Relaxed point defects in Ca2GeO4 (Pbam)

Each is one defect in a periodic cell, named by the atoms that it adds and removes. Nearby atoms may have rearranged, and its site needn't be the most stable one. Unless it was free, the lattice is the bulk crystal's, which may come from another functional.

O in place of one Ge atom (Ca24Ge11O49, charge -1, atomic moments summing to 0.8 μB), loosely relaxed in r2SCAN:
84
Lattice="5.6741 -9.3127 0 5.6741 9.3127 0 5.6741 0 9.3705" pbc="T T T"
O 4.091 -5.17 0.038
O 7.304 -4.21 0.019
Ca 5.243 -3.022 0.016
O 4.47 -0.465 0.031
O 6.872 0.466 0.046
Ca 6.127 2.991 0.016
O 4.055 4.188 0.021
Ge 8.512 -4.654 1.55
O 6.369 -1.723 1.543
Ge 8.529 4.653 1.548
O 7.796 -6.38 1.571
O 3.519 -2.946 1.559
O 9.238 -2.939 1.557
Ge 5.682 0 1.571
O 4.995 1.722 1.554
O 7.845 2.937 1.557
O 6.484 7.465 1.569
O 10.589 1.435 1.7
O 10.525 -0.034 1.865
O 9.733 -5.107 3.117
O 7.307 -4.186 3.102
Ca 5.228 -3.005 3.097
Ca 10.939 -2.978 3.141
Ca 8.032 -1.715 3.086
O 4.492 -0.458 3.055
O 6.919 0.465 3.07
Ca 3.325 1.732 3.14
Ca 6.112 3.002 3.1
O 9.755 4.146 3.107
O 7.301 5.112 3.125
Ca 6.153 -6.44 3.175
O 10.065 -0.392 3.197
Ca 8.887 1.724 3.211
Ca 8.09 7.74 3.168
O 12.875 0.538 3.714
O 6.389 -1.737 4.616
Ge 5.694 0.002 4.621
O 5.008 1.743 4.633
O 7.811 -6.297 4.715
Ge 8.518 -4.62 4.693
O 9.223 -2.918 4.671
O 7.805 2.974 4.703
Ge 8.503 4.673 4.7
O 9.204 6.366 4.663
O 12.029 -1.699 4.75
O 10.653 1.686 4.772
Ge 11.564 0.081 4.916
O 4.48 -0.469 6.02
O 6.901 0.458 6.058
Ca 8.956 -7.661 6.193
O 9.733 -5.087 6.232
Ca 8.076 -1.659 6.225
Ca 6.092 3.008 6.22
O 9.729 4.184 6.224
O 7.29 5.143 6.224
Ca 10.925 6.342 6.191
O 7.307 -4.163 6.255
Ca 10.92 -2.955 6.277
Ca 13.803 -1.654 6.295
O 10.172 -0.462 6.324
Ca 8.918 1.645 6.307
Ca 11.776 3.022 6.289
O 12.593 0.482 6.467
O 10.651 -7.566 7.714
O 6.377 -1.75 7.712
Ge 5.679 -0.005 7.72
Ge 8.519 -4.653 7.808
O 9.219 -2.956 7.826
O 12.042 -1.722 7.847
O 10.655 1.722 7.845
O 7.803 2.983 7.798
O 13.509 2.956 7.808
Ge 8.505 4.65 7.806
O 9.21 6.312 7.781
Ge 11.341 -0.004 7.907
O 15.55 -0.511 8.729
O 7.088 0.504 8.862
Ca 13.748 -1.695 9.348
Ca 8.064 -1.595 9.318
Ca 14.628 1.567 9.316
Ca 10.898 6.422 9.319
Ca 11.812 -6.518 9.355
Ca 8.963 1.691 9.368
O 12.978 5.115 9.366

O in place of one Ge atom (Ca24Ge11O49, charge -3, atomic moments summing to 0.9 μB), loosely relaxed in r2SCAN:
84
Lattice="5.6741 -9.3127 0 5.6741 9.3127 0 5.6741 0 9.3705" pbc="T T T"
O 7.301 -4.217 0.013
Ca 5.234 -2.994 0.012
Ca 2.335 -1.617 0.002
O 6.886 0.469 0.045
Ca 6.135 2.99 0.016
O 4.069 4.196 0.023
O 4.475 -0.475 0.065
O 7.81 -6.381 1.56
Ge 8.531 -4.659 1.561
O 3.556 -2.982 1.559
O 9.215 -2.936 1.559
O 6.393 -1.723 1.559
Ge 5.678 -0.009 1.556
O 10.241 0.377 1.564
O 4.992 1.72 1.56
O 10.614 1.753 1.56
O 7.85 2.927 1.56
Ge 8.535 4.638 1.559
O 6.493 7.359 1.559
O 9.745 -5.117 3.095
O 7.299 -4.217 3.108
Ca 5.234 -2.994 3.106
Ca 10.947 -2.863 3.122
Ca 8.092 -1.688 3.129
O 4.48 -0.473 3.053
O 6.881 0.468 3.073
Ca 3.292 1.676 3.128
Ca 6.134 2.99 3.103
O 9.771 4.156 3.121
Ca 8.01 7.697 3.116
Ca 6.163 -6.432 3.175
Ca 8.959 1.608 3.186
O 7.326 5.076 3.159
O 12.787 0.522 3.665
O 9.884 -0.492 3.796
O 6.397 -1.737 4.623
Ge 5.681 -0.007 4.611
O 4.99 1.737 4.622
O 7.84 -6.334 4.711
Ge 8.531 -4.656 4.696
O 9.218 -2.985 4.703
O 7.846 2.93 4.692
Ge 8.524 4.647 4.671
O 9.214 6.352 4.669
O 12.064 -1.731 4.797
Ge 11.392 0.019 4.791
O 10.674 1.761 4.787
O 4.465 -0.472 6.003
O 6.887 0.469 6.058
Ca 8.948 -7.695 6.202
Ca 8.12 -1.641 6.215
Ca 6.122 2.986 6.194
O 9.751 4.19 6.235
O 7.303 5.116 6.234
Ca 10.929 6.341 6.209
O 9.75 -5.123 6.253
O 7.304 -4.198 6.255
Ca 10.929 -2.973 6.279
Ca 13.796 -1.642 6.276
Ca 8.948 1.619 6.288
Ca 11.795 2.986 6.296
O 12.558 0.468 6.432
O 10.142 -0.472 6.486
O 10.674 -7.551 7.703
O 6.389 -1.731 7.693
Ge 5.717 0.019 7.699
Ge 8.526 -4.666 7.821
O 9.214 -2.961 7.819
O 13.521 2.93 7.797
O 7.84 2.979 7.78
Ge 8.532 4.656 7.792
O 9.219 6.327 7.786
O 12.07 -1.737 7.864
Ge 11.355 -0.007 7.883
O 10.664 1.737 7.867
O 15.556 -0.491 8.691
O 7.111 0.522 8.825
Ca 11.838 -6.432 9.317
Ca 14.634 1.606 9.304
O 12.998 5.076 9.33
O 9.773 -5.157 9.368
Ca 13.766 -1.688 9.359
Ca 8.966 1.676 9.363
Ca 10.947 6.449 9.367

Ca in place of one O atom (Ca25Ge12O47, charge +2), loosely relaxed in r2SCAN:
84
Lattice="5.6741 -9.3127 0 5.6741 9.3127 0 5.6741 0 9.3705" pbc="T T T"
O 1.24 0.492 0.033
Ca 3.386 1.62 0.004
O 7.003 5.22 0.024
O 7.191 -4.185 0.097
O 10.178 -0.398 0.074
O 7.097 0.593 0.062
O 4.013 4.253 0.06
Ca 5.12 6.448 0.052
O 7.849 -6.386 1.561
Ca 4.782 -5.125 1.561
Ge 8.459 -4.627 1.562
O 3.55 -3.148 1.561
O 9.044 -2.844 1.561
Ge 11.389 0.048 1.561
Ge 6.07 0.056 1.561
O 5.078 1.618 1.562
O 10.706 1.857 1.562
O 8.109 3.25 1.562
Ge 7.805 5.012 1.562
O 6.419 7.644 1.562
O 7.189 -4.185 3.024
O 10.179 -0.397 3.049
O 9.689 -5.06 3.063
Ca 10.793 -2.865 3.07
O 12.588 0.492 3.091
O 7.096 0.593 3.062
Ca 3.387 1.621 3.118
O 7.003 5.22 3.099
Ca 8.12 -1.521 3.179
Ca 9.026 1.767 3.166
Ca 6.139 2.961 3.185
Ca 8.042 7.653 3.179
Ca 6.331 -6.517 3.269
Ca 5.193 -2.775 3.293
O 4.269 -0.512 3.618
O 10.073 4.183 3.683
Ge 8.527 -4.624 4.577
O 9.177 -2.895 4.636
O 12.046 -1.7 4.645
Ge 11.372 0.002 4.637
O 7.94 -6.375 4.693
O 6.421 -1.634 4.731
O 5.056 1.723 4.745
O 10.666 1.68 4.71
O 7.866 3.031 4.729
O 9.184 6.335 4.756
Ge 5.544 -0.03 4.906
Ge 8.775 4.584 4.99
O 9.84 -5.085 6.006
O 7.377 -4.197 6.129
O 10.13 -0.497 6.085
Ca 8.944 -7.688 6.236
Ca 10.977 -2.99 6.153
Ca 13.773 -1.665 6.227
O 12.558 0.463 6.17
Ca 11.818 3.023 6.203
Ca 8.1 -1.664 6.266
O 6.884 0.463 6.324
Ca 8.943 1.625 6.257
Ca 6.144 3.024 6.29
Ca 10.978 6.323 6.34
O 4.457 -0.497 6.408
O 7.376 5.117 6.364
O 9.84 4.228 6.486
Ge 8.773 -4.729 7.502
Ge 11.217 -0.03 7.587
O 9.183 -2.979 7.738
O 10.73 1.723 7.748
O 10.666 -7.632 7.783
O 6.372 -1.699 7.848
O 12.094 -1.634 7.763
O 7.94 2.938 7.8
O 13.539 3.03 7.765
Ge 5.698 0.002 7.857
Ge 8.525 4.69 7.915
O 9.178 6.418 7.858
O 10.072 -5.13 8.811
O 9.941 -0.513 8.873
Ca 12.005 -6.517 9.225
Ca 10.866 -2.776 9.2
Ca 8.042 -1.66 9.315
Ca 13.794 -1.521 9.314
Ca 14.7 1.768 9.329
Ca 11.813 2.961 9.309

Ca in place of one O atom (Ca25Ge12O47, charge +4), loosely relaxed in r2SCAN:
84
Lattice="5.6741 -9.3127 0 5.6741 9.3127 0 5.6741 0 9.3705" pbc="T T T"
Ca 6.064 -6.181 0.026
O 4.052 -5.171 0.018
Ca 5.227 -3.072 0.006
Ca 2.398 -1.995 0.013
Ca 8.918 1.63 0.044
O 7.293 5.116 0.019
Ca 5.187 6.314 0.031
O 6.665 0.414 0.054
Ca 3.596 2.022 0.09
O 7.805 -6.375 1.538
O 10.804 1.578 1.48
O 6.386 7.847 1.453
Ge 8.521 -4.653 1.605
O 3.576 -2.981 1.586
O 9.218 -2.961 1.562
O 6.274 -1.71 1.56
O 5.072 1.724 1.637
O 7.855 2.926 1.585
Ge 8.536 4.632 1.595
Ge 5.838 0.062 1.733
Ge 11.338 0.009 2.115
Ca 6.162 -6.289 3.136
O 9.737 -5.135 3.101
O 7.315 -4.184 3.102
Ca 5.255 -2.986 3.146
Ca 10.939 -2.972 3.12
Ca 8.082 -1.745 3.11
O 4.56 -0.433 3.113
O 7.034 0.455 3.085
Ca 3.335 1.68 3.147
Ca 6.129 3.069 3.128
O 9.753 4.166 3.118
O 7.32 5.17 3.094
O 10.057 -0.493 3.241
Ca 8.982 1.711 3.162
Ca 8.168 7.662 3.158
O 12.664 0.479 3.269
Ge 5.892 0.054 4.594
O 10.774 1.713 4.641
O 7.857 -6.356 4.671
Ge 8.551 -4.672 4.674
O 9.255 -2.989 4.673
O 6.376 -1.704 4.707
O 12.047 -1.694 4.669
O 5.053 1.673 4.694
O 7.819 3.015 4.662
Ge 8.542 4.674 4.653
O 9.217 6.354 4.704
Ge 11.456 0.027 4.945
O 7.198 0.514 5.866
O 4.242 -0.54 6.139
Ca 9.129 1.847 6.124
Ca 8.965 -7.627 6.198
O 9.772 -5.194 6.249
Ca 10.931 -3.046 6.238
Ca 8.156 -1.718 6.191
O 10.142 -0.401 6.211
Ca 6.148 2.966 6.216
Ca 11.872 3.01 6.248
Ca 10.937 6.274 6.217
O 7.34 -4.194 6.252
Ca 13.641 -1.762 6.286
O 12.636 0.465 6.305
O 9.735 4.176 6.254
O 7.303 5.098 6.336
Ge 8.565 -4.717 7.763
O 9.239 -3.03 7.783
O 11.848 -1.679 7.845
O 10.742 1.801 7.769
O 7.814 2.844 7.849
O 13.569 2.902 7.815
Ge 8.525 4.653 7.787
O 9.253 6.367 7.796
Ge 10.54 8.945 7.771
O 10.879 -7.885 7.887
O 6.318 -1.443 7.866
Ge 11.119 0.003 7.858
Ca 7.376 0.604 8.006
O 9.408 -0.228 8.795
O 12.989 -4.207 9.33
O 15.358 -0.561 9.277
Ca 13.562 -1.823 9.357
Ca 11.901 3.019 9.36
O 9.763 4.224 9.35

Ca in place of one O atom (Ca25Ge12O47, charge -2), loosely relaxed in r2SCAN:
84
Lattice="5.6741 -9.3127 0 5.6741 9.3127 0 5.6741 0 9.3705" pbc="T T T"
O 4.033 -5.11 0.034
Ca 2.305 -1.717 0.04
O 4.307 -0.571 0.008
O 10.149 -0.334 0.008
O 1.23 0.494 0.047
Ca 5.067 6.332 0.043
O 7.293 5.152 0.052
O 8.114 -6.277 1.562
Ca 7.68 -3.983 1.561
O 3.552 -2.942 1.561
O 8.968 -2.307 1.561
Ge 5.377 -0.363 1.56
Ge 11.361 0.055 1.561
O 5.106 1.437 1.562
O 10.726 1.792 1.562
O 7.823 2.928 1.562
Ge 4.19 4.033 1.565
Ge 8.482 4.667 1.561
O 6.278 7.624 1.561
Ca 10.741 -2.978 3.08
O 4.308 -0.57 3.114
O 10.149 -0.335 3.114
O 12.578 0.493 3.079
Ca 9.017 1.814 3.13
Ca 6.153 2.803 3.145
O 9.708 4.203 3.088
O 7.294 5.154 3.072
Ca 7.979 7.595 3.082
Ca 6.201 -6.348 3.174
Ca 5.134 -2.945 3.237
Ca 3.315 1.601 3.19
Ca 8.095 -1.374 3.301
O 9.883 -5.195 3.71
O 6.991 -4.211 3.66
O 7.131 0.595 3.718
O 11.973 -1.716 4.607
Ge 11.31 0.021 4.606
Ge 8.455 4.7 4.623
O 9.106 -2.896 4.722
O 10.677 1.772 4.682
O 7.78 3.008 4.676
O 9.155 6.414 4.666
O 7.795 -6.413 4.806
Ge 8.444 -4.656 4.845
O 6.286 -1.674 4.767
O 4.918 1.634 4.795
Ge 5.802 0.067 4.927
O 12.562 0.436 6.046
O 10.1 -0.461 6.097
Ca 8.871 1.65 6.141
O 9.666 4.257 6.088
O 7.25 5.18 6.095
Ca 10.859 -2.969 6.194
Ca 13.699 -1.693 6.172
Ca 6.016 3.109 6.215
Ca 8.025 -1.693 6.321
Ca 11.689 3.109 6.279
Ca 10.859 6.344 6.298
Ca 8.872 -7.662 6.351
O 9.665 -5.056 6.405
O 7.249 -4.133 6.398
O 4.425 -0.462 6.396
O 6.889 0.436 6.449
Ge 11.473 0.065 7.566
Ge 8.446 4.656 7.649
O 11.96 -1.675 7.725
O 10.591 1.634 7.698
O 7.795 2.899 7.686
O 10.676 -7.541 7.811
O 9.154 -2.9 7.827
O 13.453 3.007 7.817
O 9.106 6.416 7.772
Ge 8.455 -4.614 7.871
O 6.298 -1.716 7.887
Ge 5.635 0.021 7.886
O 12.664 -4.213 8.832
O 12.801 0.595 8.778
O 9.882 4.117 8.785
Ca 13.769 -1.374 9.191
Ca 11.875 -6.35 9.319
Ca 10.808 -2.946 9.255
Ca 8.989 1.602 9.303
Ca 11.826 2.803 9.349
Ca 14.69 1.814 9.363

Ca in place of one O atom (Ca25Ge12O47, charge -4), loosely relaxed in r2SCAN:
84
Lattice="5.6741 -9.3127 0 5.6741 9.3127 0 5.6741 0 9.3705" pbc="T T T"
Ca 5.174 -2.929 0.01
O 4.418 -0.429 0.025
O 6.166 -4.457 1.303
Ca 6.748 -8.574 1.412
O 7.782 -6.592 1.526
O 3.484 -2.91 1.5
O 6.416 -1.686 1.509
O 5.048 1.77 1.536
O 10.744 1.964 1.482
O 7.897 2.907 1.506
Ge 8.507 4.653 1.492
O 6.235 7.884 1.502
Ge 7.999 -4.584 1.59
O 9.498 -2.436 1.58
Ge 10.098 -0.673 1.56
Ge 5.68 0.016 1.554
O 7.272 5.131 2.868
Ca 5.254 -3.038 2.996
O 4.461 -0.447 2.995
O 6.891 0.451 3.041
Ca 9.062 1.633 3.05
Ca 6.062 -6.139 3.132
Ca 6.209 2.965 3.094
O 9.664 4.223 3.096
Ca 8.085 7.648 3.107
Ca 10.967 -3.088 3.24
Ca 8.037 -1.691 3.197
Ca 3.405 1.839 3.193
O 7.375 -4.18 3.442
O 9.971 -5.178 3.542
O 12.89 0.491 3.547
O 10.086 -0.499 3.607
O 6.34 -1.779 4.59
Ge 5.723 -0.026 4.636
O 7.887 2.872 4.558
Ge 8.472 4.648 4.587
O 9.209 6.378 4.57
O 12.11 -1.711 4.711
O 5.047 1.686 4.656
O 10.764 1.755 4.698
O 7.837 -6.354 4.764
Ge 8.645 -4.688 4.786
O 9.256 -2.933 4.756
Ge 11.49 0.034 4.771
O 7.024 5.102 5.63
O 7.051 0.394 5.907
O 4.538 -0.478 6.079
Ca 6.174 2.979 6.138
O 9.614 4.222 6.094
Ca 8.982 -7.705 6.228
Ca 8.096 -1.673 6.21
Ca 13.828 -1.671 6.192
Ca 8.976 1.62 6.157
Ca 10.909 6.324 6.158
O 7.33 -4.194 6.312
Ca 10.952 -2.97 6.256
Ca 11.77 3.064 6.276
O 9.76 -5.112 6.365
O 10.194 -0.492 6.365
O 12.629 0.405 6.353
O 10.667 -7.542 7.705
O 6.413 -1.879 7.713
O 10.748 1.682 7.735
O 7.79 2.658 7.733
O 9.264 6.45 7.715
Ge 8.517 -4.665 7.782
O 9.213 -2.927 7.797
O 12.072 -1.765 7.825
Ge 5.884 0.035 7.838
Ge 11.375 -0.029 7.804
O 13.523 2.91 7.774
Ge 8.558 4.656 7.829
O 10.124 4.111 8.767
O 15.711 -0.518 8.884
Ca 11.709 -6.095 9.179
Ca 9.191 1.967 9.249
O 9.646 -5.086 9.271
Ca 8.026 -1.774 9.274
Ca 13.735 -1.648 9.276
O 12.553 0.459 9.326
Ca 14.74 1.633 9.337
Ca 11.941 2.923 9.324
Ca 10.909 6.219 9.251
O 12.971 5.129 9.361

Ca in place of one O atom (Ca25Ge12O47, charge +3, atomic moments summing to 0.6 μB), loosely relaxed in r2SCAN:
84
Lattice="5.6741 -9.3127 0 5.6741 9.3127 0 5.6741 0 9.3705" pbc="T T T"
O 4.519 -0.507 0.041
O 1.246 0.504 0.014
O 6.954 0.481 0.004
Ca 3.354 1.693 0.029
O 6.998 5.257 0.005
Ca 5.134 6.494 0.034
O 7.234 -4.163 0.08
O 10.163 -0.417 0.052
O 4.022 4.252 0.06
O 7.819 -6.358 1.561
Ca 4.558 -5.289 1.561
Ge 8.475 -4.62 1.561
O 3.539 -3.181 1.562
O 9.09 -2.859 1.562
Ge 11.384 0.046 1.562
Ge 5.708 0.075 1.562
O 5.071 1.776 1.561
O 10.652 1.82 1.561
O 8.043 3.249 1.562
Ge 7.745 5.053 1.564
O 6.451 7.652 1.562
O 7.234 -4.163 3.043
O 9.696 -5.061 3.062
Ca 10.808 -2.819 3.089
Ca 8.103 -1.596 3.145
O 4.518 -0.507 3.082
O 10.163 -0.416 3.072
O 6.954 0.481 3.118
O 12.594 0.505 3.109
Ca 3.354 1.693 3.092
O 7 5.257 3.122
Ca 8.963 1.679 3.198
Ca 6.113 3.045 3.184
Ca 8.082 7.696 3.172
Ca 6.305 -6.507 3.273
Ca 5.22 -2.922 3.279
O 10.093 4.171 3.735
Ge 8.533 -4.615 4.571
O 9.196 -2.886 4.641
O 7.921 -6.361 4.689
O 6.406 -1.682 4.68
O 12.072 -1.672 4.681
Ge 5.719 0.017 4.728
Ge 11.372 -0.001 4.727
O 5.027 1.704 4.669
O 10.656 1.66 4.733
O 7.866 3.031 4.72
O 9.184 6.365 4.741
Ge 8.767 4.597 5.002
O 9.83 -5.087 5.997
O 7.389 -4.187 6.14
Ca 8.974 -7.672 6.201
Ca 10.979 -2.97 6.179
Ca 8.109 -1.668 6.227
O 4.499 -0.487 6.215
O 6.923 0.48 6.234
Ca 11.822 3.017 6.223
Ca 13.783 -1.668 6.266
O 10.172 -0.488 6.278
O 12.597 0.481 6.259
Ca 8.974 1.64 6.292
Ca 6.148 3.017 6.27
Ca 10.979 6.342 6.314
O 7.39 5.126 6.353
O 9.83 4.227 6.496
Ge 8.767 -4.716 7.49
O 10.657 -7.653 7.76
O 9.183 -2.948 7.752
O 6.398 -1.672 7.813
O 12.081 -1.682 7.813
Ge 5.698 -0.001 7.766
Ge 11.393 0.017 7.764
O 10.7 1.705 7.824
O 7.921 2.952 7.804
O 13.54 3.031 7.773
Ge 8.533 4.698 7.922
O 9.195 6.426 7.852
O 10.094 -5.142 8.756
Ca 11.979 -6.507 9.22
Ca 10.894 -2.922 9.213
Ca 8.082 -1.618 9.323
Ca 13.777 -1.596 9.349
Ca 14.637 1.679 9.295
Ca 11.787 3.046 9.309

Ca in place of one O atom (Ca25Ge12O47, charge -1, atomic moments summing to 0.6 μB), loosely relaxed in r2SCAN:
84
Lattice="5.6741 -9.3127 0 5.6741 9.3127 0 5.6741 0 9.3705" pbc="T T T"
O 4.038 -5.106 0.036
Ca 2.303 -1.719 0.036
O 4.305 -0.551 0.021
O 10.138 -0.351 0.015
O 7.294 5.15 0.046
Ca 5.105 6.336 0.029
O 1.222 0.492 0.056
O 8.149 -6.28 1.561
Ca 7.665 -4.035 1.562
O 3.556 -2.939 1.561
O 9.036 -2.458 1.561
Ge 5.396 -0.305 1.561
Ge 11.358 0.048 1.561
O 5.041 1.518 1.561
O 10.723 1.788 1.562
O 7.81 2.928 1.562
Ge 4.185 3.957 1.56
Ge 8.486 4.666 1.561
O 6.285 7.62 1.561
Ca 10.778 -2.976 3.093
O 4.305 -0.55 3.101
O 10.139 -0.352 3.107
O 12.569 0.491 3.069
Ca 9.015 1.807 3.127
O 9.712 4.207 3.086
O 7.294 5.15 3.077
Ca 7.977 7.593 3.086
Ca 6.175 -6.349 3.181
Ca 5.12 -2.926 3.242
Ca 3.277 1.577 3.228
Ca 6.18 2.81 3.169
Ca 8.108 -1.402 3.281
O 9.821 -5.178 3.615
O 6.971 -4.197 3.632
O 7.148 0.588 3.713
O 11.977 -1.714 4.612
Ge 11.305 0.016 4.605
Ge 8.463 4.702 4.63
O 9.11 -2.901 4.711
O 10.668 1.765 4.675
O 7.787 3.012 4.683
O 9.158 6.416 4.674
O 7.789 -6.402 4.797
Ge 8.424 -4.644 4.837
O 6.297 -1.662 4.755
O 4.928 1.644 4.786
Ge 5.814 0.076 4.93
O 12.562 0.445 6.032
O 10.11 -0.457 6.105
Ca 8.877 1.657 6.144
O 9.667 4.26 6.118
O 7.253 5.177 6.104
Ca 10.864 -2.96 6.199
Ca 13.708 -1.682 6.177
Ca 6.024 3.098 6.233
Ca 8.877 -7.655 6.349
Ca 8.034 -1.681 6.315
Ca 11.698 3.097 6.261
Ca 10.864 6.353 6.294
O 9.666 -5.052 6.376
O 7.252 -4.136 6.389
O 4.435 -0.457 6.388
O 6.887 0.446 6.463
Ge 11.489 0.075 7.564
O 11.971 -1.663 7.738
O 10.602 1.643 7.707
O 7.79 2.911 7.696
Ge 8.425 4.668 7.656
O 10.668 -7.547 7.818
O 9.158 -2.895 7.819
O 13.462 3.013 7.81
O 9.111 6.411 7.781
Ge 8.463 -4.609 7.863
O 6.302 -1.713 7.881
Ge 5.629 0.017 7.887
O 12.821 0.588 8.781
O 12.646 -4.198 8.862
O 9.822 4.134 8.88
Ca 13.782 -1.402 9.211
Ca 11.85 -6.349 9.312
Ca 10.795 -2.927 9.251
Ca 8.952 1.576 9.265
Ca 11.854 2.809 9.325
Ca 14.689 1.808 9.366

Ca in place of one Ge atom (Ca25Ge11O48, charge -2), relaxed in r2SCAN:
84
Lattice="5.6741 -9.3127 0 5.6741 9.3127 0 5.6741 0 9.3705" pbc="T T T"
O 7.299 -4.185 0.011
Ca 5.239 -2.97 0.001
O 4.47 -0.484 0.033
O 6.882 0.481 0.033
Ca 6.113 2.968 0.001
O 4.053 4.183 0.011
O 7.802 -6.373 1.56
Ge 8.513 -4.658 1.559
O 3.562 -2.979 1.56
O 9.223 -2.943 1.56
O 6.389 -1.71 1.56
Ge 5.676 -0.001 1.559
Ca 11.35 -0.001 1.559
O 4.963 1.708 1.561
O 10.527 2.005 1.56
O 7.79 2.976 1.56
Ge 8.513 4.655 1.56
O 6.499 7.305 1.56
Ca 6.087 -6.325 3.14
O 9.726 -5.13 3.109
O 7.299 -4.186 3.109
Ca 5.239 -2.971 3.118
Ca 10.938 -2.991 3.139
Ca 8.086 -1.682 3.135
O 4.472 -0.483 3.087
O 6.88 0.481 3.087
Ca 3.266 1.679 3.136
Ca 8.967 1.699 3.145
Ca 6.113 2.969 3.119
Ca 8.059 7.612 3.146
O 9.722 4.215 3.174
O 7.304 5.095 3.175
O 9.999 -0.469 3.464
O 12.701 0.466 3.463
Ge 5.675 -0.001 4.65
O 7.816 -6.342 4.696
Ge 8.513 -4.658 4.696
O 9.21 -2.974 4.696
O 6.383 -1.719 4.651
Ge 11.35 -0.001 4.741
O 4.969 1.717 4.652
O 7.817 2.944 4.701
Ge 8.512 4.655 4.684
O 9.208 6.366 4.701
O 12.041 -1.736 4.754
O 10.658 1.734 4.754
O 4.467 -0.471 6.124
O 6.884 0.468 6.126
Ca 8.938 -7.661 6.224
O 9.735 -5.126 6.241
O 7.291 -4.189 6.24
Ca 8.088 -1.655 6.225
Ca 6.108 2.976 6.223
O 9.734 4.187 6.249
O 7.291 5.123 6.249
Ca 10.917 6.335 6.223
Ca 10.917 -2.979 6.267
Ca 13.762 -1.654 6.266
Ca 8.938 1.652 6.266
Ca 11.783 2.976 6.267
O 10.141 -0.471 6.365
O 12.558 0.468 6.366
O 10.659 -7.579 7.736
O 6.367 -1.736 7.736
Ge 5.677 -0.001 7.748
Ge 8.513 -4.658 7.806
O 9.208 -2.947 7.789
O 12.057 -1.719 7.839
Ge 11.35 -0.001 7.841
O 10.642 1.717 7.839
O 13.492 2.944 7.789
O 7.817 2.971 7.795
Ge 8.513 4.655 7.795
O 9.209 6.339 7.795
O 15.673 -0.469 9.025
O 7.027 0.466 9.027
O 9.722 -5.097 9.316
Ca 8.058 -1.701 9.344
Ca 14.642 1.698 9.344
O 12.978 5.095 9.317
Ca 11.761 -6.324 9.351
Ca 13.76 -1.682 9.355
Ca 8.94 1.679 9.355
Ca 10.939 6.322 9.351

Ca in place of one Ge atom (Ca25Ge11O48, charge -1, atomic moments summing to 0.9 μB), loosely relaxed in r2SCAN:
84
Lattice="5.6741 -9.3127 0 5.6741 9.3127 0 5.6741 0 9.3705" pbc="T T T"
O 7.302 -4.184 0.007
Ca 5.244 -2.968 0.007
O 4.473 -0.481 0.027
O 6.878 0.479 0.027
Ca 6.108 2.966 0.007
O 4.049 4.182 0.007
O 7.787 -6.368 1.56
Ge 8.513 -4.657 1.561
O 3.543 -2.964 1.56
O 9.239 -2.947 1.56
O 6.389 -1.707 1.56
Ge 5.676 -0.001 1.56
Ca 11.35 -0.002 1.56
O 4.962 1.705 1.56
O 10.515 1.999 1.56
O 7.809 2.962 1.56
Ge 8.513 4.655 1.56
O 6.511 7.311 1.56
O 9.724 -5.131 3.113
O 7.301 -4.184 3.113
Ca 5.244 -2.968 3.113
Ca 8.085 -1.685 3.132
O 4.473 -0.481 3.094
O 6.878 0.479 3.094
Ca 3.267 1.683 3.132
Ca 6.108 2.965 3.113
O 9.723 4.198 3.142
O 7.303 5.112 3.143
Ca 6.11 -6.313 3.172
Ca 10.915 -3.002 3.171
Ca 8.935 1.675 3.175
Ca 8.09 7.635 3.175
O 10.008 -0.471 3.451
O 12.692 0.468 3.451
O 7.815 -6.342 4.703
Ge 8.513 -4.658 4.698
O 9.21 -2.974 4.703
O 6.384 -1.716 4.652
O 12.046 -1.735 4.746
Ge 5.676 -0.001 4.655
O 4.968 1.714 4.653
O 10.654 1.732 4.745
O 7.811 2.954 4.691
Ge 8.512 4.655 4.697
O 9.215 6.355 4.691
Ge 11.35 -0.002 4.753
O 4.465 -0.473 6.136
O 6.887 0.471 6.136
Ca 8.94 -7.657 6.222
O 9.732 -5.128 6.249
O 7.294 -4.187 6.249
Ca 8.086 -1.658 6.222
Ca 6.105 2.973 6.219
O 9.733 4.185 6.24
O 7.293 5.126 6.24
Ca 10.921 6.338 6.218
Ca 10.921 -2.975 6.272
Ca 13.76 -1.658 6.268
Ca 8.94 1.656 6.268
Ca 11.779 2.972 6.272
O 10.138 -0.472 6.354
O 12.561 0.47 6.354
O 10.654 -7.58 7.745
O 6.372 -1.735 7.745
Ge 5.677 -0.001 7.737
Ge 8.513 -4.658 7.793
O 9.215 -2.957 7.799
O 12.058 -1.716 7.838
Ge 11.35 -0.001 7.836
O 10.642 1.714 7.838
O 7.816 2.971 7.788
O 13.485 2.955 7.799
Ge 8.513 4.655 7.791
O 9.21 6.339 7.787
O 15.683 -0.471 9.038
O 7.018 0.469 9.039
Ca 11.784 -6.313 9.319
O 9.724 -5.114 9.348
Ca 8.09 -1.677 9.316
Ca 14.609 1.674 9.315
O 12.977 5.112 9.348
Ca 10.915 6.311 9.319
Ca 13.759 -1.685 9.358
Ca 8.941 1.683 9.358
